Relaxed structures from a DFT study of an adlayer of atomic Br on Si-terminated NbSi2(10-12)

They can include metastable forms and reference structures, such as a clean host or a free molecule. Learned potentials proposed many of the starting structures, and made any amorphous part.

A slab (Br12Nb27Si60), relaxed in rev-vdW-DF2 with the first 45 atoms held:
99
Lattice="14.3393 0 0 -4.658 10.7008 0 0 0 25" pbc="T T F"
Si 10.837 1.617 6
Si 6.56 2.243 6.037
Si -0.275 5.184 6
Si 9.787 5.81 6.037
Si 2.952 8.751 6
Si -1.325 9.377 6.037
Si 13.782 0.504 6.487
Si 2.67 4.071 6.487
Si 5.897 7.638 6.487
Nb 8.364 0.541 6.881
Si 4.105 1.081 6.863
Nb 11.592 4.108 6.881
Si 7.332 4.648 6.863
Nb 0.479 7.674 6.881
Si 10.559 8.215 6.863
Nb 0.284 2.986 7.313
Nb 3.511 6.553 7.313
Nb 6.738 10.12 7.313
Nb 1.702 0.082 7.744
Nb 4.929 3.648 7.744
Nb 8.156 7.215 7.744
Si 9.119 3.031 7.763
Si -1.993 6.598 7.763
Si 1.234 10.165 7.763
Si 12.238 1.901 8.138
Si 1.126 5.468 8.138
Si 4.353 9.035 8.138
Si 6.803 2.023 8.588
Si 2.526 2.649 8.626
Si 10.03 5.59 8.588
Si 5.753 6.216 8.626
Si -1.082 9.157 8.588
Si 8.981 9.783 8.626
Si 9.748 0.911 9.076
Si -1.364 4.478 9.076
Si 1.863 8.045 9.076
Nb 4.331 0.947 9.47
Si 0.071 1.487 9.451
Nb 7.558 4.514 9.47
Si 3.298 5.054 9.451
Nb 10.785 8.081 9.47
Si 6.525 8.621 9.451
Nb 10.589 3.393 9.901
Nb -0.523 6.96 9.901
Nb 2.704 10.526 9.901
Nb 11.993 0.486 10.301
Si 5.087 3.422 10.316
Nb 0.891 4.061 10.348
Si 8.337 7.029 10.347
Nb 4.121 7.636 10.296
Si -2.791 10.565 10.329
Si 8.17 2.288 10.698
Si 11.402 5.846 10.699
Si 0.349 9.434 10.721
Si 1.747 6.663 11.139
Si 9.192 9.56 11.121
Si 2.642 2.371 11.193
Si 12.848 3.088 11.245
Si 5.946 6.007 11.245
Si 4.998 10.237 11.188
Si 8.926 4.931 11.648
Si -2.115 8.459 11.68
Si 5.737 1.283 11.761
Nb 3.567 4.972 11.941
Nb 0.27 1.299 12.046
Nb 6.769 8.533 12.028
Si 10.299 1.867 12.079
Si -0.761 5.387 12.069
Si 2.59 9.032 12.209
Nb 3.365 0.151 12.45
Nb 6.556 3.748 12.419
Nb 9.763 7.352 12.547
Nb 0.169 7.907 12.827
Nb 7.992 0.852 12.851
Nb 11.107 4.464 12.908
Si 4.417 7.389 12.881
Si 1.293 4.577 12.977
Si 4.196 2.681 13.086
Si 12.326 1.693 13.181
Si -3.62 9.766 13.212
Si 7.305 6.258 13.284
Si -2.157 6.748 13.443
Si 8.856 3.226 13.535
Si 4.929 9.64 13.726
Si 8.33 9.916 13.679
Si 1.032 10.248 13.7
Si 2.301 6.642 13.857
Br 0.982 2.688 14.365
Br 9.806 5.917 14.93
Br 5.44 3.177 14.998
Br 12.062 3.142 15.119
Br -2.241 10.432 15.051
Br -0.922 7.278 15.325
Br 6.53 6.401 15.441
Br 8.633 1.912 15.455
Br 2.617 6.118 16.049
Br 4.854 9.344 15.982
Br 8.425 10.118 15.961
Br 1.157 10.308 15.984

A slab (Br14Nb27Si60), relaxed in rev-vdW-DF2 with the first 45 atoms held:
101
Lattice="14.3393 0 0 -4.658 10.7008 0 0 0 25" pbc="T T F"
Si 10.837 1.617 6
Si 6.56 2.243 6.037
Si -0.275 5.184 6
Si 9.787 5.81 6.037
Si 2.952 8.751 6
Si -1.325 9.377 6.037
Si 13.782 0.504 6.487
Si 2.67 4.071 6.487
Si 5.897 7.638 6.487
Nb 8.364 0.541 6.881
Si 4.105 1.081 6.863
Nb 11.592 4.108 6.881
Si 7.332 4.648 6.863
Nb 0.479 7.674 6.881
Si 10.559 8.215 6.863
Nb 0.284 2.986 7.313
Nb 3.511 6.553 7.313
Nb 6.738 10.12 7.313
Nb 1.702 0.082 7.744
Nb 4.929 3.648 7.744
Nb 8.156 7.215 7.744
Si 9.119 3.031 7.763
Si -1.993 6.598 7.763
Si 1.234 10.165 7.763
Si 12.238 1.901 8.138
Si 1.126 5.468 8.138
Si 4.353 9.035 8.138
Si 6.803 2.023 8.588
Si 2.526 2.649 8.626
Si 10.03 5.59 8.588
Si 5.753 6.216 8.626
Si -1.082 9.157 8.588
Si 8.981 9.783 8.626
Si 9.748 0.911 9.076
Si -1.364 4.478 9.076
Si 1.863 8.045 9.076
Nb 4.331 0.947 9.47
Si 0.071 1.487 9.451
Nb 7.558 4.514 9.47
Si 3.298 5.054 9.451
Nb 10.785 8.081 9.47
Si 6.525 8.621 9.451
Nb 10.589 3.393 9.901
Nb -0.523 6.96 9.901
Nb 2.704 10.526 9.901
Nb 12.004 0.482 10.332
Si 5.094 3.434 10.318
Nb 0.885 4.06 10.305
Nb 4.128 7.613 10.335
Si -2.782 10.566 10.345
Si 8.318 7.026 10.362
Si 8.218 2.259 10.739
Si 11.41 5.866 10.679
Si 0.312 9.432 10.68
Si 2.734 2.413 11.104
Si 1.742 6.647 11.192
Si 9.218 9.531 11.244
Si 4.933 10.235 11.202
Si 12.871 3.052 11.316
Si 5.921 5.968 11.259
Si 8.944 4.91 11.591
Si 5.783 1.318 11.713
Si -2.219 8.468 11.789
Nb 3.504 4.877 11.997
Si -0.833 5.429 12.026
Nb 6.771 8.547 11.97
Nb 0.356 1.369 12.052
Si 10.396 1.952 12.098
Si 2.511 9.002 12.07
Nb 6.583 3.738 12.441
Nb 3.366 0.219 12.479
Nb 9.76 7.253 12.577
Nb 11.155 4.482 12.809
Nb 0.089 7.959 12.787
Si 4.489 7.933 12.92
Si 12.003 0.385 12.97
Nb 8.062 0.778 13.005
Si 1.191 5.295 13.133
Si 4.21 2.652 13.166
Si 7.308 6.286 13.325
Si -3.653 9.947 13.271
Si 0.998 10.248 13.45
Si 1.807 3.014 13.623
Si 8.863 3.332 13.551
Si -2.155 6.779 13.643
Si 5.383 9.966 13.91
Si 13.542 1.572 14.337
Br 4.029 6.133 14.319
Br 9.7 5.369 14.831
Br 9.287 8.764 14.781
Br 5.622 3.181 15.017
Br 12.563 3.612 14.964
Br 1.027 6.981 15.065
Br -1.93 10.415 15.093
Br 2.048 10.554 15.445
Br 9.131 2.099 15.509
Br 6.91 6.471 15.648
Br 1.999 3.279 15.919
Br -2.158 7.052 15.954
Br 5.667 9.626 16.143
Br 13.683 0.864 16.476

A slab (Br14Nb27Si60), relaxed in rev-vdW-DF2 with the first 45 atoms held:
101
Lattice="14.3393 0 0 -4.658 10.7008 0 0 0 25" pbc="T T F"
Si 10.837 1.617 6
Si 6.56 2.243 6.037
Si -0.275 5.184 6
Si 9.787 5.81 6.037
Si 2.952 8.751 6
Si -1.325 9.377 6.037
Si 13.782 0.504 6.487
Si 2.67 4.071 6.487
Si 5.897 7.638 6.487
Nb 8.364 0.541 6.881
Si 4.105 1.081 6.863
Nb 11.592 4.108 6.881
Si 7.332 4.648 6.863
Nb 0.479 7.674 6.881
Si 10.559 8.215 6.863
Nb 0.284 2.986 7.313
Nb 3.511 6.553 7.313
Nb 6.738 10.12 7.313
Nb 1.702 0.082 7.744
Nb 4.929 3.648 7.744
Nb 8.156 7.215 7.744
Si 9.119 3.031 7.763
Si -1.993 6.598 7.763
Si 1.234 10.165 7.763
Si 12.238 1.901 8.138
Si 1.126 5.468 8.138
Si 4.353 9.035 8.138
Si 6.803 2.023 8.588
Si 2.526 2.649 8.626
Si 10.03 5.59 8.588
Si 5.753 6.216 8.626
Si -1.082 9.157 8.588
Si 8.981 9.783 8.626
Si 9.748 0.911 9.076
Si -1.364 4.478 9.076
Si 1.863 8.045 9.076
Nb 4.331 0.947 9.47
Si 0.071 1.487 9.451
Nb 7.558 4.514 9.47
Si 3.298 5.054 9.451
Nb 10.785 8.081 9.47
Si 6.525 8.621 9.451
Nb 10.589 3.393 9.901
Nb -0.523 6.96 9.901
Nb 2.704 10.526 9.901
Nb 12.003 0.493 10.319
Si 5.095 3.419 10.316
Nb 0.878 4.054 10.314
Si 8.308 7.005 10.317
Nb 4.124 7.614 10.336
Si -2.767 10.57 10.344
Si 8.223 2.279 10.702
Si 11.399 5.867 10.689
Si 0.322 9.425 10.71
Si 2.742 2.41 11.088
Si 1.733 6.673 11.225
Si 9.217 9.57 11.18
Si 4.948 10.207 11.156
Si 12.853 3.059 11.325
Si 5.909 5.967 11.267
Si 5.763 1.297 11.699
Si 8.954 4.895 11.689
Si -2.184 8.481 11.747
Nb 0.359 1.359 12.026
Nb 3.498 4.877 12.01
Si -0.851 5.471 12.031
Nb 6.805 8.552 11.982
Si 10.405 1.987 12.138
Si 2.475 9.04 12.179
Nb 6.583 3.728 12.411
Nb 9.777 7.342 12.398
Nb 3.391 0.216 12.484
Nb 8.042 0.833 12.866
Nb 11.171 4.476 12.879
Si 4.5 7.919 12.9
Nb 0.051 7.979 12.853
Si 12.012 0.431 12.954
Si 1.191 5.262 13.118
Si 4.259 2.628 13.164
Si 7.399 6.25 13.234
Si -3.679 9.901 13.214
Si 1.892 2.878 13.591
Si 8.821 3.219 13.596
Si -2.269 6.8 13.681
Si 1.084 10.304 13.702
Si 5.361 9.998 13.834
Si 13.611 1.547 14.321
Br 4.038 6.164 14.339
Br 9.155 8.67 14.657
Br -1.448 3.708 14.891
Br 5.605 3.155 15.009
Br -2.052 10.211 14.995
Br 0.923 6.684 15.077
Br 9.794 4.573 15.22
Br 8.481 1.512 15.458
Br 7.071 6.333 15.526
Br 2.03 3.14 15.895
Br -2.352 6.963 16.011
Br 5.656 9.461 16.026
Br 1.201 10.071 15.984
Br 13.624 0.792 16.44

A slab (Br14Nb27Si60), relaxed in rev-vdW-DF2 with the first 45 atoms held:
101
Lattice="14.3393 0 0 -4.658 10.7008 0 0 0 25" pbc="T T F"
Si 10.837 1.617 6
Si 6.56 2.243 6.037
Si -0.275 5.184 6
Si 9.787 5.81 6.037
Si 2.952 8.751 6
Si -1.325 9.377 6.037
Si 13.782 0.504 6.487
Si 2.67 4.071 6.487
Si 5.897 7.638 6.487
Nb 8.364 0.541 6.881
Si 4.105 1.081 6.863
Nb 11.592 4.108 6.881
Si 7.332 4.648 6.863
Nb 0.479 7.674 6.881
Si 10.559 8.215 6.863
Nb 0.284 2.986 7.313
Nb 3.511 6.553 7.313
Nb 6.738 10.12 7.313
Nb 1.702 0.082 7.744
Nb 4.929 3.648 7.744
Nb 8.156 7.215 7.744
Si 9.119 3.031 7.763
Si -1.993 6.598 7.763
Si 1.234 10.165 7.763
Si 12.238 1.901 8.138
Si 1.126 5.468 8.138
Si 4.353 9.035 8.138
Si 6.803 2.023 8.588
Si 2.526 2.649 8.626
Si 10.03 5.59 8.588
Si 5.753 6.216 8.626
Si -1.082 9.157 8.588
Si 8.981 9.783 8.626
Si 9.748 0.911 9.076
Si -1.364 4.478 9.076
Si 1.863 8.045 9.076
Nb 4.331 0.947 9.47
Si 0.071 1.487 9.451
Nb 7.558 4.514 9.47
Si 3.298 5.054 9.451
Nb 10.785 8.081 9.47
Si 6.525 8.621 9.451
Nb 10.589 3.393 9.901
Nb -0.523 6.96 9.901
Nb 2.704 10.526 9.901
Nb 12.004 0.493 10.319
Si 5.095 3.419 10.316
Nb 0.878 4.053 10.314
Si 8.308 7.005 10.316
Nb 4.124 7.615 10.337
Si -2.767 10.57 10.344
Si 8.222 2.279 10.702
Si 11.399 5.867 10.689
Si 0.322 9.425 10.71
Si 2.742 2.409 11.088
Si 1.732 6.674 11.225
Si 9.219 9.57 11.177
Si 4.949 10.207 11.157
Si 12.851 3.058 11.326
Si 5.909 5.968 11.268
Si 5.763 1.297 11.699
Si 8.955 4.895 11.687
Si -2.184 8.481 11.745
Nb 0.358 1.36 12.025
Nb 3.497 4.877 12.01
Si -0.852 5.47 12.031
Nb 6.807 8.553 11.985
Si 10.402 1.988 12.139
Si 2.475 9.04 12.179
Nb 6.583 3.727 12.412
Nb 9.776 7.343 12.399
Nb 3.391 0.216 12.484
Nb 8.042 0.834 12.865
Nb 11.17 4.477 12.878
Si 4.499 7.924 12.902
Nb 0.051 7.979 12.853
Si 12.01 0.432 12.954
Si 1.19 5.262 13.117
Si 4.257 2.628 13.162
Si 7.398 6.245 13.235
Si -3.681 9.902 13.212
Si 1.887 2.882 13.588
Si 8.82 3.22 13.601
Si -2.271 6.802 13.68
Si 1.085 10.303 13.704
Si 5.359 10.002 13.836
Si 13.606 1.541 14.322
Br 4.034 6.165 14.337
Br 9.141 8.673 14.651
Br -1.454 3.703 14.891
Br 5.604 3.154 15.008
Br -2.057 10.21 14.994
Br 0.918 6.68 15.078
Br 9.792 4.586 15.217
Br 8.485 1.524 15.459
Br 7.063 6.333 15.527
Br 2.029 3.138 15.892
Br -2.357 6.966 16.01
Br 5.645 9.462 16.029
Br 1.206 10.072 15.985
Br 13.622 0.788 16.443

A slab (Br16Nb27Si60), relaxed in rev-vdW-DF2 with the first 45 atoms held:
103
Lattice="14.3393 0 0 -4.658 10.7008 0 0 0 25" pbc="T T F"
Si 10.837 1.617 6
Si 6.56 2.243 6.037
Si -0.275 5.184 6
Si 9.787 5.81 6.037
Si 2.952 8.751 6
Si -1.325 9.377 6.037
Si 13.782 0.504 6.487
Si 2.67 4.071 6.487
Si 5.897 7.638 6.487
Nb 8.364 0.541 6.881
Si 4.105 1.081 6.863
Nb 11.592 4.108 6.881
Si 7.332 4.648 6.863
Nb 0.479 7.674 6.881
Si 10.559 8.215 6.863
Nb 0.284 2.986 7.313
Nb 3.511 6.553 7.313
Nb 6.738 10.12 7.313
Nb 1.702 0.082 7.744
Nb 4.929 3.648 7.744
Nb 8.156 7.215 7.744
Si 9.119 3.031 7.763
Si -1.993 6.598 7.763
Si 1.234 10.165 7.763
Si 12.238 1.901 8.138
Si 1.126 5.468 8.138
Si 4.353 9.035 8.138
Si 6.803 2.023 8.588
Si 2.526 2.649 8.626
Si 10.03 5.59 8.588
Si 5.753 6.216 8.626
Si -1.082 9.157 8.588
Si 8.981 9.783 8.626
Si 9.748 0.911 9.076
Si -1.364 4.478 9.076
Si 1.863 8.045 9.076
Nb 4.331 0.947 9.47
Si 0.071 1.487 9.451
Nb 7.558 4.514 9.47
Si 3.298 5.054 9.451
Nb 10.785 8.081 9.47
Si 6.525 8.621 9.451
Nb 10.589 3.393 9.901
Nb -0.523 6.96 9.901
Nb 2.704 10.526 9.901
Nb 11.999 0.483 10.34
Nb 0.906 4.08 10.266
Nb 4.128 7.619 10.332
Si -2.772 10.576 10.325
Si 5.073 3.46 10.354
Si 8.342 6.991 10.357
Si 8.235 2.296 10.665
Si 11.456 5.855 10.697
Si 0.305 9.399 10.67
Si 4.959 10.187 11.133
Si 2.798 2.458 11.187
Si 9.096 9.477 11.181
Si 12.822 3.042 11.296
Si 5.878 5.941 11.256
Si 1.724 6.635 11.26
Si 5.71 1.392 11.645
Si 9.004 4.792 11.606
Si -2.111 8.4 11.677
Nb 3.455 4.886 12.038
Si 2.434 8.998 12.016
Nb 0.304 1.377 12.076
Si 10.431 1.918 12.1
Si -0.729 5.419 12.14
Nb 6.748 8.513 12.108
Nb 6.669 3.718 12.445
Nb 3.255 0.244 12.518
Nb 9.891 7.242 12.534
Nb 7.961 0.821 12.735
Si 1.003 3.79 12.754
Nb 11.181 4.491 12.84
Si 4.379 8.014 12.933
Nb 0.111 8.094 12.927
Si -3.695 9.764 12.925
Si 11.97 0.246 12.965
Si 7.526 6.182 13.027
Si 4.261 2.751 13.381
Si 1.002 10.451 13.373
Si 9.033 2.965 13.727
Si -2.041 6.762 13.726
Si 1.274 5.74 13.921
Si 5.164 10.131 13.878
Si 13.234 1.596 14.332
Br 4.109 6.112 14.335
Br 1.783 1.569 14.356
Br 9.683 5.633 14.764
Br 6.955 7.528 14.841
Br 9.841 8.895 14.862
Br -1.188 9.611 14.864
Br 12.462 3.629 15.02
Br 6.685 4.158 15.017
Br 6.787 0.577 15.183
Br 1.599 7.936 15.216
Br 4.137 2.65 15.797
Br 9.462 2.526 15.961
Br 1.266 4.765 16.012
Br -1.846 6.687 16.065
Br 5.24 9.784 16.152
Br 13.426 0.857 16.479

A slab (Br16Nb27Si60), relaxed in rev-vdW-DF2 with the first 45 atoms held:
103
Lattice="14.3393 0 0 -4.658 10.7008 0 0 0 25" pbc="T T F"
Si 10.837 1.617 6
Si 6.56 2.243 6.037
Si -0.275 5.184 6
Si 9.787 5.81 6.037
Si 2.952 8.751 6
Si -1.325 9.377 6.037
Si 13.782 0.504 6.487
Si 2.67 4.071 6.487
Si 5.897 7.638 6.487
Nb 8.364 0.541 6.881
Si 4.105 1.081 6.863
Nb 11.592 4.108 6.881
Si 7.332 4.648 6.863
Nb 0.479 7.674 6.881
Si 10.559 8.215 6.863
Nb 0.284 2.986 7.313
Nb 3.511 6.553 7.313
Nb 6.738 10.12 7.313
Nb 1.702 0.082 7.744
Nb 4.929 3.648 7.744
Nb 8.156 7.215 7.744
Si 9.119 3.031 7.763
Si -1.993 6.598 7.763
Si 1.234 10.165 7.763
Si 12.238 1.901 8.138
Si 1.126 5.468 8.138
Si 4.353 9.035 8.138
Si 6.803 2.023 8.588
Si 2.526 2.649 8.626
Si 10.03 5.59 8.588
Si 5.753 6.216 8.626
Si -1.082 9.157 8.588
Si 8.981 9.783 8.626
Si 9.748 0.911 9.076
Si -1.364 4.478 9.076
Si 1.863 8.045 9.076
Nb 4.331 0.947 9.47
Si 0.071 1.487 9.451
Nb 7.558 4.514 9.47
Si 3.298 5.054 9.451
Nb 10.785 8.081 9.47
Si 6.525 8.621 9.451
Nb 10.589 3.393 9.901
Nb -0.523 6.96 9.901
Nb 2.704 10.526 9.901
Si 5.105 3.444 10.321
Nb 0.881 4.057 10.302
Nb 4.125 7.63 10.285
Si -2.814 10.566 10.336
Nb 12.016 0.48 10.366
Si 8.302 7.043 10.353
Si 8.222 2.261 10.685
Si 11.408 5.828 10.723
Si 0.331 9.43 10.673
Si 2.66 2.365 11.149
Si 1.735 6.634 11.113
Si 6.022 6.024 11.196
Si 4.984 10.216 11.233
Si 12.812 3.068 11.305
Si 9.2 9.548 11.252
Si 5.763 1.273 11.697
Si 9.007 4.98 11.657
Si -2.181 8.475 11.728
Nb 0.331 1.38 11.942
Si 10.401 1.852 12.004
Nb 3.521 4.96 12.034
Si -0.801 5.498 12.051
Nb 6.695 8.463 12.068
Si 2.514 9.027 12.121
Nb 3.412 0.16 12.376
Nb 6.457 3.804 12.523
Nb 9.824 7.329 12.479
Si 4.225 7.325 12.825
Nb 0.108 7.986 12.774
Nb 8.001 0.933 12.917
Si 4.158 2.62 12.95
Si 1.195 4.419 12.859
Si 12.502 0.568 12.981
Nb 11.221 4.37 13.024
Si 8.851 3.316 13.326
Si -3.625 10.001 13.295
Si 7.423 6.263 13.365
Si -2.208 6.835 13.692
Si 4.623 9.388 13.745
Si 1.109 10.226 13.691
Si 2.019 6.587 13.817
Br 0.586 2.758 14.285
Si 11.685 2.165 14.415
Br 4.787 4.904 14.387
Br 7.542 9.406 14.452
Br 3.498 1.471 14.845
Br 6.702 2.389 14.847
Br 10.072 7.329 15.131
Br 9.666 0.924 15.176
Br -1.002 8.232 15.225
Br 9.56 4.211 15.312
Br -1.619 5.05 15.269
Br -3.823 10.424 15.597
Br 7.121 6.392 15.733
Br 4.449 8.547 15.89
Br 2.029 5.906 16.017
Br 1.409 10.123 15.997
Br 12.441 1.958 16.588

A slab (Br16Nb27Si60), relaxed in rev-vdW-DF2 with the first 45 atoms held:
103
Lattice="14.3393 0 0 -4.658 10.7008 0 0 0 25" pbc="T T F"
Si 10.837 1.617 6
Si 6.56 2.243 6.037
Si -0.275 5.184 6
Si 9.787 5.81 6.037
Si 2.952 8.751 6
Si -1.325 9.377 6.037
Si 13.782 0.504 6.487
Si 2.67 4.071 6.487
Si 5.897 7.638 6.487
Nb 8.364 0.541 6.881
Si 4.105 1.081 6.863
Nb 11.592 4.108 6.881
Si 7.332 4.648 6.863
Nb 0.479 7.674 6.881
Si 10.559 8.215 6.863
Nb 0.284 2.986 7.313
Nb 3.511 6.553 7.313
Nb 6.738 10.12 7.313
Nb 1.702 0.082 7.744
Nb 4.929 3.648 7.744
Nb 8.156 7.215 7.744
Si 9.119 3.031 7.763
Si -1.993 6.598 7.763
Si 1.234 10.165 7.763
Si 12.238 1.901 8.138
Si 1.126 5.468 8.138
Si 4.353 9.035 8.138
Si 6.803 2.023 8.588
Si 2.526 2.649 8.626
Si 10.03 5.59 8.588
Si 5.753 6.216 8.626
Si -1.082 9.157 8.588
Si 8.981 9.783 8.626
Si 9.748 0.911 9.076
Si -1.364 4.478 9.076
Si 1.863 8.045 9.076
Nb 4.331 0.947 9.47
Si 0.071 1.487 9.451
Nb 7.558 4.514 9.47
Si 3.298 5.054 9.451
Nb 10.785 8.081 9.47
Si 6.525 8.621 9.451
Nb 10.589 3.393 9.901
Nb -0.523 6.96 9.901
Nb 2.704 10.526 9.901
Nb 12.016 0.507 10.263
Nb 0.894 4.058 10.332
Si 8.329 7.008 10.315
Nb 4.109 7.63 10.31
Si -2.813 10.601 10.347
Si 5.116 3.441 10.374
Si 8.233 2.276 10.715
Si 11.399 5.838 10.668
Si 0.322 9.434 10.672
Si 5.825 5.949 11.239
Si 1.785 6.632 11.181
Si 9.236 9.589 11.206
Si 4.966 10.196 11.166
Si 2.655 2.398 11.267
Si 12.838 3.063 11.258
Si 5.787 1.206 11.622
Si 8.995 4.826 11.678
Si -2.202 8.532 11.66
Nb 0.238 1.323 12.025
Si -0.832 5.419 11.991
Nb 6.819 8.527 11.965
Si 2.505 8.978 12.047
Si 10.42 1.82 12.17
Nb 3.56 4.957 12.195
Nb 3.417 0.159 12.448
Nb 6.683 3.629 12.543
Nb 9.668 7.38 12.539
Nb 0.043 7.934 12.737
Si 12.189 0.199 12.771
Nb 7.992 0.835 12.859
Nb 11.207 4.519 12.917
Si 1.152 4.589 12.948
Si 7.411 6.188 12.916
Si 4.313 2.605 13.044
Si 4.623 8.97 13.227
Si -2.269 6.873 13.366
Si -3.663 9.87 13.372
Si 9.082 3.128 13.726
Si 1.127 10.071 13.708
Si 12.419 2.192 13.903
Si 4.112 6.884 14.061
Si 1.761 6.616 14.182
Br 0.868 2.582 14.289
Br 7.878 8.5 14.429
Br 6.476 1.976 14.775
Br 3.732 3.898 14.926
Br 6.753 5.186 14.853
Br 9.948 6.059 14.876
Br 3.435 0.561 15.034
Br 4.693 10.514 14.995
Br -1.659 4.364 15.193
Br -1.207 7.777 15.164
Br -3.906 9.789 15.702
Br 1.578 9.543 15.939
Br 12.375 1.214 15.986
Br 9.308 3.035 16.04
Br 1.357 5.773 16.297
Br 4.603 7.139 16.305

A slab (Br16Nb27Si60), relaxed in rev-vdW-DF2 with the first 45 atoms held:
103
Lattice="14.3393 0 0 -4.658 10.7008 0 0 0 25" pbc="T T F"
Si 10.837 1.617 6
Si 6.56 2.243 6.037
Si -0.275 5.184 6
Si 9.787 5.81 6.037
Si 2.952 8.751 6
Si -1.325 9.377 6.037
Si 13.782 0.504 6.487
Si 2.67 4.071 6.487
Si 5.897 7.638 6.487
Nb 8.364 0.541 6.881
Si 4.105 1.081 6.863
Nb 11.592 4.108 6.881
Si 7.332 4.648 6.863
Nb 0.479 7.674 6.881
Si 10.559 8.215 6.863
Nb 0.284 2.986 7.313
Nb 3.511 6.553 7.313
Nb 6.738 10.12 7.313
Nb 1.702 0.082 7.744
Nb 4.929 3.648 7.744
Nb 8.156 7.215 7.744
Si 9.119 3.031 7.763
Si -1.993 6.598 7.763
Si 1.234 10.165 7.763
Si 12.238 1.901 8.138
Si 1.126 5.468 8.138
Si 4.353 9.035 8.138
Si 6.803 2.023 8.588
Si 2.526 2.649 8.626
Si 10.03 5.59 8.588
Si 5.753 6.216 8.626
Si -1.082 9.157 8.588
Si 8.981 9.783 8.626
Si 9.748 0.911 9.076
Si -1.364 4.478 9.076
Si 1.863 8.045 9.076
Nb 4.331 0.947 9.47
Si 0.071 1.487 9.451
Nb 7.558 4.514 9.47
Si 3.298 5.054 9.451
Nb 10.785 8.081 9.47
Si 6.525 8.621 9.451
Nb 10.589 3.393 9.901
Nb -0.523 6.96 9.901
Nb 2.704 10.526 9.901
Nb 12.015 0.505 10.265
Nb 0.893 4.053 10.328
Si 8.331 7.009 10.315
Nb 4.109 7.63 10.311
Si -2.814 10.599 10.346
Si 5.118 3.438 10.372
Si 8.233 2.276 10.713
Si 11.405 5.836 10.669
Si 0.321 9.436 10.668
Si 5.825 5.946 11.236
Si 1.784 6.626 11.178
Si 9.233 9.587 11.205
Si 4.967 10.195 11.16
Si 2.658 2.395 11.262
Si 12.837 3.064 11.259
Si 5.787 1.204 11.622
Si 8.997 4.825 11.677
Si -2.203 8.53 11.658
Nb 0.238 1.323 12.027
Si -0.818 5.426 12.004
Nb 6.813 8.522 11.97
Si 2.5 8.979 12.045
Si 10.42 1.818 12.166
Nb 3.559 4.961 12.206
Nb 3.415 0.16 12.446
Nb 6.682 3.63 12.539
Nb 9.67 7.379 12.541
Nb 0.044 7.943 12.73
Si 12.196 0.193 12.773
Nb 7.992 0.838 12.86
Si 1.157 4.511 12.929
Nb 11.21 4.521 12.917
Si 7.413 6.185 12.915
Si 4.314 2.603 13.041
Si 4.616 9.01 13.228
Si -2.264 6.875 13.367
Si -3.664 9.863 13.37
Si 9.085 3.131 13.725
Si 1.126 10.076 13.711
Si 12.405 2.189 13.903
Si 4.147 6.901 14.02
Si 1.773 6.577 14.1
Br 0.881 2.561 14.304
Br 7.877 8.497 14.429
Br 6.477 1.979 14.774
Br 3.743 3.902 14.917
Br 6.765 5.181 14.854
Br 9.957 6.064 14.881
Br 3.442 0.557 15.035
Br 4.692 10.53 15.008
Br -1.648 4.359 15.187
Br -1.197 7.778 15.162
Br -3.907 9.791 15.699
Br 1.581 9.542 15.935
Br 12.373 1.214 15.987
Br 9.31 3.041 16.041
Br 1.383 5.773 16.238
Br 4.606 7.15 16.273

A slab (Br17Nb27Si60), relaxed in rev-vdW-DF2 with the first 45 atoms held:
104
Lattice="14.3393 0 0 -4.658 10.7008 0 0 0 25" pbc="T T F"
Si 10.837 1.617 6
Si 6.56 2.243 6.037
Si -0.275 5.184 6
Si 9.787 5.81 6.037
Si 2.952 8.751 6
Si -1.325 9.377 6.037
Si 13.782 0.504 6.487
Si 2.67 4.071 6.487
Si 5.897 7.638 6.487
Nb 8.364 0.541 6.881
Si 4.105 1.081 6.863
Nb 11.592 4.108 6.881
Si 7.332 4.648 6.863
Nb 0.479 7.674 6.881
Si 10.559 8.215 6.863
Nb 0.284 2.986 7.313
Nb 3.511 6.553 7.313
Nb 6.738 10.12 7.313
Nb 1.702 0.082 7.744
Nb 4.929 3.648 7.744
Nb 8.156 7.215 7.744
Si 9.119 3.031 7.763
Si -1.993 6.598 7.763
Si 1.234 10.165 7.763
Si 12.238 1.901 8.138
Si 1.126 5.468 8.138
Si 4.353 9.035 8.138
Si 6.803 2.023 8.588
Si 2.526 2.649 8.626
Si 10.03 5.59 8.588
Si 5.753 6.216 8.626
Si -1.082 9.157 8.588
Si 8.981 9.783 8.626
Si 9.748 0.911 9.076
Si -1.364 4.478 9.076
Si 1.863 8.045 9.076
Nb 4.331 0.947 9.47
Si 0.071 1.487 9.451
Nb 7.558 4.514 9.47
Si 3.298 5.054 9.451
Nb 10.785 8.081 9.47
Si 6.525 8.621 9.451
Nb 10.589 3.393 9.901
Nb -0.523 6.96 9.901
Nb 2.704 10.526 9.901
Si 5.109 3.428 10.319
Nb 0.892 4.042 10.302
Nb 4.128 7.629 10.261
Nb 12.013 0.481 10.354
Si 8.291 7.043 10.35
Si -2.791 10.578 10.382
Si 8.224 2.26 10.685
Si 11.41 5.832 10.713
Si 0.327 9.435 10.703
Si 2.667 2.312 11.147
Si 6.045 6.021 11.171
Si 1.726 6.642 11.241
Si 9.18 9.551 11.22
Si 4.977 10.205 11.241
Si 12.804 3.065 11.302
Si 9.017 4.988 11.648
Si -2.178 8.478 11.625
Si 5.772 1.248 11.691
Nb 0.314 1.367 11.943
Si 10.418 1.848 12.006
Si -0.786 5.517 12.04
Nb 6.685 8.45 12.028
Nb 3.534 4.96 12.112
Si 2.494 8.968 12.105
Nb 9.838 7.353 12.449
Nb 6.487 3.795 12.485
Nb 3.395 0.097 12.616
Si 1.04 4.292 12.834
Si 4.28 7.343 12.755
Nb 0.05 8.057 12.827
Nb 8.034 0.941 12.938
Si 4.173 2.617 12.939
Si 12.473 0.639 13.012
Nb 11.226 4.386 13.022
Si 8.879 3.322 13.314
Si 7.461 6.312 13.367
Si -3.807 10.008 13.355
Si -2.201 6.822 13.577
Si 1.21 10.322 13.733
Si 4.434 9.32 13.812
Br 0.383 2.666 14.299
Br 5.084 5.082 14.366
Si 2.348 5.512 14.357
Br 7.383 9.447 14.406
Si 11.668 2.228 14.513
Br 6.688 2.414 14.813
Br -1.397 9.127 14.832
Br 3.391 1.695 14.893
Br 1.174 7.272 15.12
Br 10.12 7.425 15.087
Br 9.662 1.015 15.251
Br 9.538 4.319 15.269
Br -1.647 5.287 15.316
Br -4.149 10.553 15.69
Br 7.237 6.523 15.83
Br 4.366 8.542 15.977
Br 1.344 10.333 16.11
Br 2.492 4.595 16.45
Br 12.337 2.191 16.73
